Relaxed structures: amorphous SiO2/HfO2 with an oxide layer of 50% Pr and 50% Sr

Each slab has the added oxide between SiO2 below and HfO2 above. Learned potentials melted, quenched and relaxed it. DFT then relaxed only its middle, for up to 12 steps.

A slab (Hf24O106Pr4Si24Sr4), relaxed in r2SCAN:
162
Lattice="10.5 0 0 0 10.5 0 0 0 29" pbc="T T F"
O 3.771 7.743 5.075
O 9.585 5.311 5.179
O 9.465 2.635 5.302
O 9.933 0.17 5.353
O 1.26 6.575 5.352
O 5.697 9.625 5.356
O 1.648 9.165 5.453
O 7.476 1.032 5.716
O 9.752 8.157 5.732
O 6.062 6.858 5.846
Si 2.315 7.725 5.771
Si 10.224 6.617 5.917
Si 5.131 8.196 5.862
Si 9.016 1.282 6.069
O 4.958 1.707 6.052
Si 9.757 3.975 6.107
Si 0.182 9.459 6.069
Si 6.038 0.501 6.178
O 5.662 4.224 6.421
O 0.708 3.971 6.824
Si 4.71 3.021 6.99
O 3.136 3.356 7.018
Si 5.891 5.716 7.02
O 8.655 4.036 7.295
O 2.402 7.455 7.381
O 4.741 8.423 7.433
O 9.818 6.382 7.488
O 0.458 9.829 7.645
O 6.136 0.165 7.738
O 9.345 1.273 7.69
Si 1.774 3.389 7.889
O 4.539 5.926 7.912
O 7.151 5.95 8.009
Si 8.667 5.42 8.129
Si 3.788 7.325 8.188
O 1.317 1.88 8.32
Si 0.189 0.711 8.479
O 5.104 2.772 8.535
O 1.887 4.394 9.111
Si 6.022 10.191 9.259
O 7.469 3.394 9.617
O 9.02 5.383 9.724
O 3.584 7.696 9.749
O 7.038 9.081 9.736
Si 6.094 2.572 9.809
O 4.504 10.078 9.833
O 10.338 0.36 10.014
O 6.563 1.045 10.085
O 4.109 5.151 10.417
Si 7.991 4.537 10.646
Si 2.56 4.626 10.557
Si 3.864 8.93 10.808
O 6.718 5.405 11.148
O 5.475 3.11 11.205
Pr 8.362 10.098 11.277
O 1.721 5.66 11.433
O 2.609 3.298 11.46
Si 5.257 4.732 11.474
O 2.494 9.446 11.453
Sr 1.579 1.216 11.589
O 8.744 3.885 11.898
Sr 0.854 7.699 11.902
O 4.935 8.532 11.99
O 8.961 1.279 12.742
O 9.097 8.394 12.739
O 4.851 5.018 12.983
Si 8.918 2.854 13.137
Pr 2.598 4.659 13.498
Si 5.614 8.8 13.464
O 6.358 10.249 13.527
O 10.436 3.186 13.642
O 2.168 1.937 13.843
O 2.075 7.01 13.845
O 6.751 7.652 13.775
Si 8.393 7.844 14.126
O 7.821 2.982 14.299
O 4.444 8.693 14.613
Si 0.954 2.512 14.735
O 8.845 6.42 14.739
Sr 4.404 1.35 14.849
Sr 6.582 5.047 14.834
Pr 8.004 0.651 15.177
Hf 2.753 7.911 15.333
O 8.611 8.912 15.339
O 4.173 3.878 15.387
O 0.158 1.287 15.543
O 1.45 3.848 15.507
O 1.589 9.492 15.556
Si 1.307 0.362 16.36
O 6.205 1.049 16.445
O 2.591 1.352 16.462
O 2.521 6.288 16.529
Hf 2.999 4.204 16.872
O 6.963 5.933 17.041
Pr 9.127 6.888 17.124
O 0.957 0.17 17.913
O 1.437 3.266 18.081
O 7.514 2.828 18.163
O 4.176 2.94 18.16
O 0.821 7.888 18.212
O 4.239 8.113 18.173
O 7.569 8.128 18.242
O 4.18 5.5 18.251
O 4.178 0.415 18.415
Hf 5.928 1.598 18.354
Hf 5.941 6.814 18.48
Hf 2.548 6.939 18.628
Hf 2.506 1.473 18.684
O 9.507 5.095 18.945
O 9.407 10.43 19.476
O 6.304 0.05 19.586
Hf 7.907 3.969 19.665
Hf 0.625 4.064 19.735
Hf 0.562 9.358 19.704
O 6.226 5.285 19.77
O 2.185 5.362 19.767
Hf 4.286 9.451 19.803
Hf 4.364 4.155 19.85
Hf 7.887 9.274 19.856
O 2.332 0.002 20.05
O 5.869 2.782 20.223
O 2.598 2.797 20.294
O 9.537 2.884 20.31
O 5.899 8.047 20.264
O 9.536 8.033 20.332
O 2.65 8.054 20.271
O 0.751 3.972 21.916
O 4.257 3.972 21.91
O 7.755 3.973 21.913
O 0.756 9.223 21.926
O 4.258 9.224 21.926
O 7.76 9.226 21.927
O 0.756 1.446 22.113
O 4.256 1.444 22.113
O 7.756 1.445 22.12
O 0.758 6.697 22.114
O 4.257 6.698 22.109
O 7.757 6.7 22.115
Hf 2.506 2.562 22.396
Hf 6.006 2.56 22.398
Hf 9.505 2.563 22.402
Hf 2.508 7.814 22.407
Hf 6.007 7.815 22.406
Hf 9.508 7.816 22.408
Hf 0.756 5.226 23.5
Hf 4.256 5.225 23.495
Hf 7.754 5.224 23.498
Hf 0.756 10.479 23.509
Hf 4.255 10.479 23.51
Hf 7.756 10.477 23.513
O 2.506 1.129 23.931
O 6.003 1.126 23.934
O 9.507 1.128 23.934
O 2.507 3.933 23.865
O 6.005 3.931 23.867
O 9.502 3.933 23.873
O 2.508 6.373 23.928
O 6.004 6.372 23.927
O 9.506 6.373 23.928
O 2.506 9.185 23.88
O 6.008 9.183 23.882
O 9.509 9.185 23.883

A slab (Hf24O106Pr4Si24Sr4), relaxed in r2SCAN:
162
Lattice="10.5 0 0 0 10.5 0 0 0 29" pbc="T T F"
O 0.125 0.099 5.077
O 0.422 7.996 5.134
O 2.744 9.601 5.284
O 8.546 9.056 5.381
O 8.246 1.367 5.501
Si 1.164 9.407 5.543
O 8.871 6.288 5.644
O 7.656 3.997 5.686
Si 9.131 0.048 5.784
Si 9.46 7.758 5.864
O 4.395 0.877 6.234
O 6.388 6.367 6.221
O 4.925 8.612 6.299
Si 7.702 5.45 6.42
Si 7.792 2.586 6.491
Si 3.871 9.848 6.469
O 3.899 6.18 6.941
O 3.931 3.467 7.045
Si 5.206 7.167 6.982
O 6.352 2.299 7.145
O 1.158 9.436 7.154
Si 4.771 2.083 7.277
O 9.299 10.493 7.413
O 9.624 7.905 7.5
O 8.867 2.793 7.702
Si 3.706 4.853 7.877
O 7.91 5.144 8.026
Si 10.282 9.322 7.961
O 3.472 9.816 8.056
O 5.641 7.363 8.547
O 2.251 5.004 8.576
O 4.45 1.598 8.79
Si 8.786 3.986 8.813
O 5.01 4.955 8.95
O 10.373 4.11 9.153
Si 3.587 0.322 9.353
O 10.455 9.552 9.526
Si 0.973 5.215 9.641
Si 5.874 6.207 9.661
O 10.389 6.506 9.722
O 2.055 0.71 9.773
O 7.862 3.412 9.958
O 7.471 6.41 10.092
Si 0.778 0.028 10.528
Si 9.018 6.518 10.656
O 4.255 10.369 10.772
Pr 8.042 1.327 10.859
O 10.354 1.234 11.054
O 1.637 5.036 11.076
O 5.088 6.399 11.098
O 9.204 5.151 11.544
O 7.38 9.738 11.499
O 9.157 7.796 11.609
O 1.253 9.561 11.755
O 5.831 1.432 12.142
Sr 1.496 2.869 12.094
O 5.104 3.962 12.175
Si 4.446 0.493 12.305
Si 5.355 5.564 12.473
Si 8.244 8.852 12.486
O 7.658 3.104 12.568
Si 8.213 4.663 12.713
O 3.293 1.498 12.835
O 6.932 5.615 12.816
Si 6.026 2.849 12.94
Sr 2.127 6.412 13.039
Si 0.55 9.56 13.238
O 9.437 9.873 13.154
O 4.52 10.008 13.581
O 4.488 6.029 13.737
O 7.606 8.104 13.74
O 1.494 4.249 14.019
O 9.067 4.83 14.03
O 0.728 8.159 13.998
O 1.163 0.323 14.058
O 5.878 2.873 14.498
Hf 3.013 0.542 14.966
Sr 5.725 8.613 15.271
Pr 9.275 7.633 15.413
Si 1.256 4.501 15.583
Sr 9.926 0.976 15.687
Pr 4.626 4.31 15.73
Si 8.895 4.572 15.671
O 8.637 3.001 15.762
O 3.57 2.203 15.91
O 10.369 5.327 15.954
O 2.438 5.556 16.026
O 3.496 9.436 15.962
O 7.813 5.752 16.053
O 8.088 9.402 16.121
O 1.139 3.196 16.506
O 1.595 0.499 16.796
O 6.081 4.381 17.638
O 1.248 7.716 17.74
O 6.34 0.39 17.778
Hf 2.499 2.251 17.815
Pr 7.522 2.396 17.828
O 3.823 7.57 17.817
O 6.469 7.681 17.784
O 9.098 0.57 17.905
O 3.443 4.154 17.898
O 8.921 4.362 17.936
O 9.028 7.566 17.884
Hf 2.587 9.378 17.864
O 3.667 0.631 18.122
Hf 2.485 6.092 18.072
Hf 7.693 9.401 18.13
Hf 7.556 5.946 18.226
O 0.827 2.403 19.064
O 0.877 5.716 19.255
Hf 10.361 7.698 19.347
O 0.964 9.612 19.285
Hf 4.885 4.119 19.429
Hf 5.088 7.672 19.445
Hf 5.108 0.581 19.462
Hf 10.248 0.686 19.492
Hf 10.127 4.114 19.474
O 6.017 2.427 19.575
O 6.14 5.877 19.685
O 6.237 9.345 19.744
O 3.582 5.93 19.844
O 3.643 9.274 19.798
O 8.901 2.418 19.913
O 3.501 2.491 19.853
O 8.885 5.947 19.908
O 8.965 9.353 19.86
O 4.756 0.65 21.529
O 10.009 0.651 21.541
O 4.757 4.157 21.534
O 10.008 4.153 21.542
O 4.756 7.649 21.531
O 10.009 7.648 21.541
O 2.23 0.65 21.727
O 7.481 0.651 21.731
O 2.227 4.153 21.722
O 7.482 4.152 21.732
O 2.226 7.647 21.728
O 7.481 7.651 21.734
Hf 3.346 2.402 22.009
Hf 8.599 2.401 22.022
Hf 3.347 5.901 22.014
Hf 8.599 5.903 22.025
Hf 3.344 9.399 22.011
Hf 8.597 9.401 22.023
Hf 0.764 0.649 23.122
Hf 6.007 0.65 23.116
Hf 0.765 4.15 23.123
Hf 6.01 4.151 23.119
Hf 0.762 7.648 23.126
Hf 6.006 7.65 23.12
O 1.911 2.403 23.538
O 4.714 2.402 23.483
O 7.155 2.401 23.543
O 9.968 2.401 23.496
O 1.911 5.896 23.546
O 4.712 5.91 23.492
O 7.154 5.899 23.547
O 9.966 5.907 23.502
O 1.912 9.398 23.544
O 4.713 9.402 23.484
O 7.155 9.401 23.547
O 9.97 9.402 23.495

A slab (Hf24O106Pr4Si24Sr4), relaxed in r2SCAN:
162
Lattice="10.5 0 0 0 10.5 0 0 0 29" pbc="T T F"
O 7.008 1.477 5.057
O 7.602 4.289 5.09
O 7.91 9.407 5.143
O 3.692 1.853 5.257
O 8.846 6.849 5.316
O 3.615 4.779 5.358
O 2.352 7.379 5.433
O 5.194 10.15 5.461
O 0.074 8.82 5.666
Si 6.789 10.482 5.702
Si 7.038 2.917 5.827
O 2.514 9.981 5.759
Si 9.007 8.393 5.868
Si 3.836 0.393 6.011
Si 3.943 3.288 6.012
Si 7.943 5.652 5.963
Si 2.973 6.073 6.18
Si 1.629 8.667 6.154
O 6.534 6.389 6.275
O 5.534 3.272 6.368
O 1.665 5.462 6.931
O 8.116 2.613 6.993
O 2.869 3.189 7.242
O 4.109 6.675 7.186
O 8.678 5.124 7.327
O 6.96 10.434 7.322
O 0.127 3.354 7.545
O 8.649 8.45 7.467
O 3.984 0.674 7.617
Si 5.672 6.67 7.606
Si 1.584 4.051 7.71
Si 9.042 3.619 7.841
O 1.655 8.47 7.78
Si 7.398 9.168 8.242
O 6.181 8.06 8.302
O 5.913 5.393 8.574
Si 4.155 0.593 9.219
O 1.789 4.254 9.305
O 8.829 3.354 9.391
Si 1.362 8.413 9.36
O 4.382 9.534 9.61
O 5.573 1.242 9.721
O 0.193 7.397 9.801
O 7.46 9.72 9.755
O 2.817 1.194 9.934
O 1 9.888 9.926
O 2.663 7.767 10.123
Si 5.481 5.512 10.154
O 4.032 4.909 10.528
O 5.274 7.095 10.465
Si 4.15 8.243 10.526
Si 6.723 0.438 10.593
Si 1.441 0.741 10.728
O 0.154 1.814 10.672
Si 9.147 2.455 10.692
Si 2.434 4.523 10.765
O 7.979 1.39 10.909
O 6.688 4.863 11.041
Si 0.174 6.718 11.295
O 1.404 5.642 11.426
O 9.162 6.084 11.358
O 2.518 3.359 11.839
O 8.945 3.553 11.873
Si 8.116 4.974 11.907
O 6.01 10.482 11.964
O 4.125 8.658 12.09
O 1.691 0.472 12.297
O 0.278 7.776 12.507
Si 5.363 9.387 13.027
O 7.617 5.401 13.354
O 6.474 8.336 13.395
Pr 1.207 2.635 13.538
Pr 2.125 8.923 13.525
Sr 5.568 4.26 13.802
O 9.592 1.257 13.945
Pr 8.546 7.518 14.029
O 4.383 9.933 14.189
O 7.136 2.63 14.364
O 9.771 3.772 14.389
Si 8.715 2.516 14.566
O 2.771 3.824 15.327
O 10.243 6.602 15.44
O 2.856 7.204 15.357
O 0.961 9.347 15.443
O 8.752 9.445 15.394
O 1.378 1.429 15.534
Hf 10.075 0.378 15.797
O 5.432 5.093 16.049
O 7.213 7.298 16.147
O 8.919 2.176 16.181
Hf 3.457 5.55 16.416
Pr 10.02 4.582 16.544
Sr 4.321 9.142 16.544
Hf 1.046 7.644 16.599
Sr 6.553 1.867 16.908
Hf 2.437 2.473 16.884
Hf 7.947 8.87 17.199
O 1.652 5.788 17.35
O 6.411 10.037 17.276
Hf 6.448 6.096 17.607
O 9.262 0.124 17.73
O 3.506 0.916 17.698
O 0.887 3.105 17.819
O 7.986 4.608 17.754
O 9.918 7.981 17.784
O 3.732 3.848 17.865
O 4.436 6.777 17.878
O 2.337 8.584 17.974
O 7.586 7.466 18.704
O 6.274 2.674 19.19
O 1.125 0.653 19.38
Hf 2.871 7.358 19.483
Hf 3.013 0.381 19.574
Hf 9.743 0.527 19.585
Hf 4.636 3.85 19.607
O 6.165 5.204 19.554
Hf 9.493 7.357 19.627
Hf 7.754 3.939 19.69
O 0.957 6.861 19.697
Sr 1.093 4.371 19.902
O 9.091 2.332 20.154
O 9.165 5.426 20.22
O 3.51 5.5 20.22
O 3.679 9.099 20.225
O 3.671 2.156 20.263
O 9.27 9.231 20.281
O 2.401 0.4 21.907
O 7.651 0.383 21.906
O 2.402 3.894 21.9
O 7.651 3.884 21.901
O 2.401 7.402 21.903
O 7.651 7.387 21.904
O 4.931 0.391 22.099
O 10.181 0.393 22.102
O 4.93 3.891 22.096
O 10.18 3.891 22.102
O 4.93 7.394 22.098
O 10.178 7.396 22.103
Hf 3.815 2.142 22.385
Hf 9.066 2.14 22.387
Hf 3.818 5.643 22.381
Hf 9.068 5.64 22.387
Hf 3.814 9.143 22.389
Hf 9.064 9.143 22.39
Hf 1.151 0.396 23.493
Hf 6.4 0.386 23.49
Hf 1.156 3.894 23.488
Hf 6.403 3.886 23.486
Hf 1.153 7.397 23.49
Hf 6.402 7.387 23.489
O 0.005 2.146 23.918
O 2.449 2.149 23.862
O 5.254 2.139 23.913
O 7.695 2.135 23.859
O 0.011 5.645 23.913
O 2.452 5.646 23.854
O 5.258 5.64 23.91
O 7.7 5.631 23.859
O 0.004 9.148 23.919
O 2.446 9.147 23.863
O 5.253 9.139 23.917
O 7.695 9.132 23.864

A slab (Hf24O106Pr4Si24Sr4), relaxed in r2SCAN:
162
Lattice="10.5 0 0 0 10.5 0 0 0 29" pbc="T T F"
O 0.666 5.363 5.013
O 9.705 2.914 5.095
O 2.442 7.147 5.382
O 10.183 0.298 5.522
O 4.953 0.424 5.453
O 7.594 1.298 5.533
O 0.193 8.203 5.619
O 2.316 9.972 5.619
Si 10.303 4.247 5.828
Si 0.956 6.766 5.836
Si 9.18 1.547 5.871
O 4.221 5.457 5.861
O 5.508 2.968 5.988
Si 6.073 1.426 6.135
O 6.653 5.391 6.126
O 4.506 8.368 6.081
Si 0.749 9.684 6.085
Si 3.874 9.891 6.156
O 9.153 5.271 6.287
Si 3.725 6.947 6.318
Si 5.353 4.503 6.505
O 0.578 3.699 7.149
Si 7.882 5.614 7.131
O 0.909 6.389 7.435
O 9.308 1.839 7.47
O 6.154 0.969 7.701
O 0.769 9.697 7.718
O 3.804 10.355 7.72
O 7.91 7.113 7.782
O 3.369 6.848 7.915
O 5.13 4.514 8.126
Si 10.492 2.656 8.245
O 7.689 4.542 8.353
O 1.204 1.643 8.623
Si 2.011 6.292 8.621
Si 4.909 0.551 8.67
O 5.779 8.996 8.772
Si 6.922 7.88 8.912
Si 0.889 0.118 9.036
Si 6.33 4.813 9.209
O 2.352 4.887 9.375
O 9.986 3.422 9.528
O 6.249 6.436 9.647
O 10.027 0.217 9.925
O 1.454 7.203 9.87
O 8.028 8.55 9.879
O 4.691 0.984 10.126
O 2.058 10.175 10.057
O 6.234 3.782 10.415
Si 2.583 4.513 10.975
Si 10.084 3.607 11.141
O 3.783 3.43 11.158
Si 1.039 7.503 11.416
O 10.085 8.241 11.382
Si 8.503 8.638 11.399
Si 9.825 0.608 11.497
O 1.192 3.819 11.5
O 9.11 4.734 11.614
Si 5.316 3.455 11.731
Si 2.067 10.146 11.684
Si 4.814 0.593 11.754
O 9.601 2.159 11.765
Pr 5.134 7.349 11.842
O 3.066 5.781 11.865
O 2.197 8.555 12.014
O 5.443 9.677 12.02
O 8.582 10.186 12.026
O 0.683 0.196 12.32
O 3.26 0.537 12.28
O 5.557 1.928 12.305
O 7.582 7.69 12.297
O 0.742 6.433 12.555
O 5.711 4.566 12.801
Pr 8.989 6.087 13.428
O 4.931 6.921 13.929
Hf 1.971 5.658 14.053
O 3.425 4.47 14.794
O 0.262 4.947 14.789
Hf 5.396 5.121 14.784
Sr 7.873 10.377 14.92
O 7.497 5.53 15.07
O 2.086 7.236 15.067
O 8.9 7.896 15.171
O 8.273 2.438 15.478
Sr 4.113 8.344 15.675
Sr 0.607 8.976 15.772
O 5.824 3.436 15.965
O 6.365 8.94 16.251
Si 6.982 2.389 16.435
Sr 2.792 2.572 16.371
Hf 7.434 7.225 16.364
O 5.46 6.307 16.485
O 2.604 10.384 16.497
Pr 9.452 4.239 16.616
O 6.374 0.927 16.674
O 9.472 10.41 16.692
O 0.747 3.362 17.705
O 8.041 5.925 17.82
O 7.589 3.034 17.88
O 4.071 3.346 18.144
O 4.304 8.649 18.1
Pr 5.858 4.727 18.194
O 7.901 8.484 18.195
Hf 6.11 9.877 18.175
O 0.855 8.954 18.296
Hf 2.75 10.065 18.435
Hf 9.414 10.05 18.581
O 4.587 0.585 18.852
O 7.563 0.456 19.119
O 2.196 1.327 19.195
O 9.889 1.277 19.449
O 2.688 6.532 19.402
Hf 0.786 2.795 19.598
O 9.929 6.335 19.569
Hf 8.115 7.16 19.712
Hf 4.055 2.316 19.756
Hf 7.981 2.285 19.805
O 6.081 6.399 19.752
Hf 1.001 7.495 19.786
Hf 4.395 7.556 19.835
O 6.065 3.195 20.161
O 9.461 3.629 20.221
O 5.949 8.973 20.172
O 2.521 3.597 20.326
O 9.516 8.767 20.255
O 2.657 8.958 20.268
O 0.81 2.396 21.894
O 4.313 2.394 21.889
O 7.811 2.398 21.888
O 0.818 7.647 21.875
O 4.313 7.645 21.886
O 7.812 7.647 21.879
O 0.818 4.922 22.078
O 4.315 4.921 22.079
O 7.815 4.925 22.077
O 0.816 10.176 22.072
O 4.317 10.173 22.085
O 7.814 10.175 22.079
Hf 2.566 3.806 22.372
Hf 6.065 3.808 22.368
Hf 9.564 3.81 22.373
Hf 2.565 9.059 22.364
Hf 6.066 9.059 22.37
Hf 9.565 9.062 22.358
Hf 0.814 1.141 23.474
Hf 4.316 1.145 23.474
Hf 7.815 1.146 23.472
Hf 0.818 6.398 23.462
Hf 4.317 6.392 23.469
Hf 7.816 6.397 23.464
O 2.565 2.438 23.848
O 6.063 2.439 23.843
O 2.56 7.69 23.839
O 6.069 7.687 23.842
O 9.566 7.693 23.829
O 9.558 2.442 23.85
O 2.568 5.248 23.894
O 6.066 5.246 23.892
O 9.567 5.253 23.892
O 2.561 10.496 23.893
O 6.068 10.496 23.9
O 9.567 10.498 23.89

A slab (Hf24O106Pr4Si24Sr4), relaxed in r2SCAN:
162
Lattice="10.5 0 0 0 10.5 0 0 0 30" pbc="T T F"
O 9.567 7.525 5.478
O 6.724 8.22 5.456
O 1.742 6.793 5.934
O 4.538 7.1 5.977
Si 8.147 7.855 6.246
Si 5.357 8.448 6.395
Si 0.199 6.823 6.456
O 7.968 3.675 6.626
O 10.166 5.298 6.705
Si 3.17 6.574 6.706
O 4.016 9.436 6.737
O 6.979 1.038 6.918
O 5.403 3.307 6.906
O 3.407 5.007 6.957
O 8.493 9.266 7.028
O 7.877 6.436 7.09
Si 6.842 2.643 7.254
Si 8.683 5.002 7.312
Si 7.304 10.127 7.739
O 6.141 8.973 7.752
Si 4.506 4.257 7.873
O 0.11 7.643 7.858
O 3.148 7.397 8.11
Si 3.329 9.028 8.185
O 1.824 9.548 8.435
O 5.345 5.358 8.786
O 6.963 2.756 8.864
O 3.683 3.305 8.884
O 8.854 4.557 8.885
Si 0.592 8.653 9.022
O 7.638 0.006 9.266
O 9.391 1.949 9.511
O 4.172 9.455 9.501
O 10.077 9.801 9.505
Si 8.293 3.266 9.736
Si 8.993 0.427 9.988
O 5.07 1.198 10.356
Si 4.318 2.685 10.38
Si 5.062 5.448 10.375
O 0.733 7.784 10.361
O 8.517 7.681 10.525
O 3.571 5.982 10.695
Si 4.903 10.117 10.79
O 5.269 3.917 10.918
O 6.21 6.451 10.932
O 6.256 9.196 10.913
Pr 1.263 1.337 10.97
O 8.024 3.532 11.24
O 10.138 5.626 11.194
Si 9.962 7.211 11.194
Si 7.028 7.825 11.2
O 3.117 2.501 11.398
O 9.083 0.453 11.616
O 0.445 3.137 11.809
O 4.109 9.887 12.174
Si 0.283 4.622 12.311
Si 3.126 6.136 12.276
O 1.532 10.113 12.347
O 2.705 7.667 12.499
O 1.802 5.223 12.694
O 9.934 7.747 12.726
O 7.296 7.747 12.797
Si 2.75 9.252 12.933
Sr 7.264 4.884 12.987
O 4.345 5.508 13.11
Si 8.707 0.726 13.21
O 7.155 1.152 13.324
O 9.786 4.676 13.574
Si 8.643 8.126 13.645
O 8.756 9.72 13.929
O 9.625 1.62 14.167
O 4.907 1.952 14.311
Pr 3.428 3.72 14.341
O 2.85 9.204 14.546
Si 6.486 1.954 14.618
O 7.28 3.36 14.848
O 8.471 7.278 14.947
Hf 9.986 3.501 15.248
O 1.406 3.403 15.403
O 3.602 5.941 15.822
Sr 4.914 9.867 15.836
O 6.742 1.147 16.034
Pr 1.885 7.484 16.1
O 9.541 5.209 16.243
Sr 8.904 0.002 16.338
O 4.766 3.797 16.401
O 6.418 5.812 16.638
Si 4.832 5.414 16.737
Hf 8.351 6.681 16.853
O 6.945 8.744 16.897
O 9.422 2.546 17.035
O 9.947 8.117 17.068
O 3.544 8.417 17.153
Pr 6.915 3.216 17.461
Sr 3.161 3.333 18.256
O 4.447 5.435 18.335
O 8.464 4.97 18.514
O 1.531 7.312 18.582
O 4.882 10.135 18.627
O 1.131 4.523 18.67
O 8.639 10.078 18.715
Hf 9.914 3.49 18.783
Hf 6.705 9.01 18.795
O 1.462 9.828 18.775
O 5.394 2.381 19.025
O 8.139 7.496 19.017
Hf 10.3 8.542 19.012
Hf 3.303 8.58 19.099
O 8.117 2.505 19.478
O 5.345 7.726 19.551
O 0.028 1.832 19.799
O 2.993 1.805 20.002
Hf 4.831 0.939 20.161
Hf 1.448 5.883 20.161
Hf 1.502 0.601 20.329
Hf 8.629 0.828 20.281
Hf 4.765 5.914 20.279
Hf 8.476 5.92 20.286
O 10.248 7.104 20.405
O 3.089 7.128 20.499
O 6.74 10.343 20.597
O 10.043 4.6 20.721
O 3.161 4.652 20.718
O 6.634 5.119 20.728
O 3.241 9.896 20.772
O 10.195 9.912 20.783
O 1.416 0.668 22.406
O 4.928 0.67 22.403
O 8.421 0.675 22.403
O 1.425 5.918 22.398
O 4.92 5.92 22.401
O 8.42 5.923 22.398
O 1.422 3.388 22.594
O 4.921 3.391 22.59
O 8.421 3.396 22.598
O 1.419 8.641 22.595
O 4.921 8.642 22.6
O 8.42 8.646 22.594
Hf 3.171 4.507 22.881
Hf 6.67 4.509 22.881
Hf 10.172 4.507 22.881
Hf 3.17 9.755 22.886
Hf 6.671 9.761 22.888
Hf 10.17 9.761 22.887
Hf 1.42 1.922 23.989
Hf 4.922 1.923 23.985
Hf 8.421 1.923 23.989
Hf 1.419 7.168 23.984
Hf 4.92 7.17 23.987
Hf 8.419 7.173 23.983
O 3.173 0.626 24.355
O 6.675 0.628 24.363
O 10.168 0.627 24.364
O 3.172 3.068 24.411
O 6.668 3.071 24.41
O 10.172 3.07 24.412
O 3.171 5.874 24.356
O 6.67 5.877 24.355
O 10.173 5.877 24.352
O 3.167 8.317 24.414
O 6.671 8.319 24.413
O 10.169 8.318 24.411

A slab (Hf24O106Pr4Si24Sr4), relaxed in r2SCAN:
162
Lattice="10.5 0 0 0 10.5 0 0 0 29" pbc="T T F"
O 8.241 4.316 5.063
O 5.349 4.508 5.196
O 0.232 5.026 5.182
O 10.277 2.437 5.585
O 2.716 5.594 5.596
O 0.695 7.567 5.653
Si 9.689 3.949 5.769
O 0.072 10.287 5.831
Si 6.854 4.629 5.878
O 8.18 1.117 6.025
Si 1.188 6.043 6
O 2.595 9.152 6.012
Si 3.985 4.705 6.121
O 5.634 1.477 6.245
Si 0.996 9.025 6.319
Si 9.772 1.103 6.383
O 3.477 3.138 6.36
O 6.851 6.189 6.388
O 5.046 8.304 6.824
Si 7.044 1.832 6.94
O 6.988 3.467 7.029
Si 4.295 1.884 7.057
Si 3.743 9.258 7.161
Si 5.669 6.847 7.327
O 3.729 0.395 7.374
O 9.613 4.097 7.396
O 4.532 5.652 7.372
O 0.929 5.877 7.611
O 0.747 9.041 7.93
O 9.845 1.242 8.034
O 7.288 1.22 8.436
O 4.702 2.615 8.441
Si 10.188 5.199 8.434
O 8.346 9.099 8.539
O 3.22 8.6 8.554
O 8.946 6.193 8.719
O 6.398 7.083 8.752
Si 8.663 0.278 8.865
Si 8.002 7.564 9.15
Si 1.695 8.671 9.185
O 5.323 0.139 9.741
Si 4.854 1.663 9.829
O 0.339 4.778 9.841
O 1.403 7.234 9.791
O 9.335 0.205 10.341
O 1.419 9.778 10.324
Sr 5.179 5.251 10.424
O 2.866 5.055 10.532
Si 1.473 5.793 10.519
O 5.921 2.64 10.665
O 7.869 7.7 10.739
O 3.571 1.607 10.805
Si 0.157 10.319 11.284
Pr 4.504 9.954 11.804
O 0.948 6.118 12.002
Sr 2.174 3.023 12.102
O 0.689 1.005 12.186
O 5.832 6.848 12.229
Si 7.094 7.854 12.211
O 10.272 8.991 12.197
Si 5.739 2.786 12.278
O 4.748 4.037 12.517
O 6.624 9.353 12.626
O 7.238 2.956 12.832
O 5.142 1.434 13.11
O 8.3 7.466 13.262
Si 9.697 8.266 13.542
Si 1.29 6.098 13.58
O 3.163 9.386 13.581
O 1.395 4.566 13.989
O 2.735 6.808 13.968
O 0.132 7.08 14.188
Sr 1.202 0.245 14.527
O 3.052 2.186 14.534
Si 7.289 3.181 14.466
Pr 4.985 5.584 14.47
O 7.541 4.78 14.57
Si 4.617 1.876 14.685
O 9.552 9.375 14.693
Si 3.07 8.279 14.762
O 5.638 3.172 14.89
O 8.05 1.988 15.16
Pr 7.435 10.239 15.292
O 4.521 7.906 15.427
O 5.094 0.813 15.775
O 1.93 8.706 15.777
Hf 8.02 6.084 16.026
O 7.219 7.932 16.023
Pr 1.746 3.606 16.079
O 3.737 4.78 16.189
O 9.871 5.038 16.245
O 0.614 1.567 16.377
O 6.237 5.603 16.718
Sr 0.099 8.119 17.2
Hf 5.391 8.216 17.339
O 6.561 10.083 17.495
O 3.575 2.652 17.768
O 9.221 10.163 17.782
O 6.1 2.893 17.875
Hf 4.849 4.56 17.878
O 8.688 6.417 17.939
O 4.05 9.733 17.906
Hf 5.161 1.072 18.014
O 8.873 2.982 18.012
Hf 10.234 1.406 18.124
O 4.227 6.649 18.101
Hf 10.028 4.789 18.214
O 1.189 5.885 18.279
O 0.903 3.282 18.496
O 6.506 8.083 19.043
O 1.54 8.333 19.042
O 1.403 0.879 19.208
Hf 7.87 9.901 19.3
Hf 7.485 2.941 19.445
O 6.413 4.831 19.442
Hf 2.694 6.633 19.4
O 6.548 1.066 19.536
Hf 2.538 2.674 19.469
Hf 2.734 9.804 19.475
Hf 7.579 6.51 19.604
O 3.515 4.59 19.703
O 3.908 1.149 19.885
O 9.037 1.182 19.941
O 8.985 4.743 19.985
O 8.898 8.209 19.988
O 3.846 8.207 20.092
O 2.606 2.934 21.597
O 7.855 2.927 21.598
O 2.604 6.429 21.597
O 7.854 6.431 21.597
O 2.604 9.928 21.596
O 7.854 9.93 21.598
O 5.133 2.929 21.795
O 10.385 2.928 21.794
O 5.133 6.431 21.793
O 10.383 6.425 21.794
O 5.134 9.93 21.794
O 10.381 9.927 21.794
Hf 4.022 1.178 22.078
Hf 9.27 1.179 22.08
Hf 4.019 4.68 22.081
Hf 9.27 4.676 22.081
Hf 4.019 8.18 22.079
Hf 9.269 8.176 22.08
Hf 1.357 2.928 23.184
Hf 6.607 2.928 23.184
Hf 1.357 6.426 23.184
Hf 6.606 6.429 23.183
Hf 1.356 9.927 23.181
Hf 6.608 9.929 23.185
O 2.654 1.18 23.549
O 0.212 1.179 23.607
O 5.462 1.178 23.609
O 7.904 1.182 23.555
O 0.21 4.677 23.61
O 2.653 4.682 23.556
O 5.46 4.68 23.608
O 7.901 4.679 23.552
O 0.213 8.177 23.604
O 2.654 8.178 23.554
O 5.463 8.181 23.607
O 7.905 8.179 23.556
